Relaxed point defects in MgPd (Pm-3m)

Each is one defect in a periodic cell, named by the atoms that it adds and removes. Nearby atoms may have rearranged, and its site needn't be the most stable one. Unless it was free, the lattice is the bulk crystal's, which may come from another functional.

One Mg vacancy (Mg26Pd27), relaxed in r2SCAN:
53
Lattice="9.4649 0 0 0 9.4649 0 0 0 9.4649" pbc="T T T"
Mg 3.121 0 0
Mg 6.343 0 0
Mg 0 3.121 0
Mg 3.148 3.148 0
Mg 6.317 3.148 0
Mg 0 6.343 0
Mg 3.148 6.317 0
Mg 6.317 6.317 0
Pd 1.549 1.549 1.549
Pd 7.916 1.549 1.549
Pd 1.549 7.916 1.549
Pd 7.916 7.916 1.549
Pd 4.732 1.565 1.565
Pd 1.565 4.732 1.565
Pd 4.732 4.732 1.577
Pd 7.9 4.732 1.565
Pd 4.732 7.9 1.565
Mg 0 0 3.121
Mg 3.148 0 3.148
Mg 6.317 0 3.148
Mg 0 3.148 3.148
Mg 3.139 3.139 3.139
Mg 6.326 3.139 3.139
Mg 0 6.317 3.148
Mg 3.139 6.326 3.139
Mg 6.326 6.326 3.139
Pd 1.565 1.565 4.732
Pd 4.732 1.577 4.732
Pd 7.9 1.565 4.732
Pd 1.577 4.732 4.732
Pd 4.732 4.732 4.732
Pd 7.887 4.732 4.732
Pd 1.565 7.9 4.732
Pd 4.732 7.887 4.732
Pd 7.9 7.9 4.732
Mg 0 0 6.343
Mg 3.148 0 6.317
Mg 6.317 0 6.317
Mg 0 3.148 6.317
Mg 3.139 3.139 6.326
Mg 6.326 3.139 6.326
Mg 0 6.317 6.317
Mg 3.139 6.326 6.326
Mg 6.326 6.326 6.326
Pd 1.549 1.549 7.916
Pd 7.916 1.549 7.916
Pd 4.732 1.565 7.9
Pd 1.565 4.732 7.9
Pd 4.732 4.732 7.887
Pd 7.9 4.732 7.9
Pd 1.549 7.916 7.916
Pd 4.732 7.9 7.9
Pd 7.916 7.916 7.916
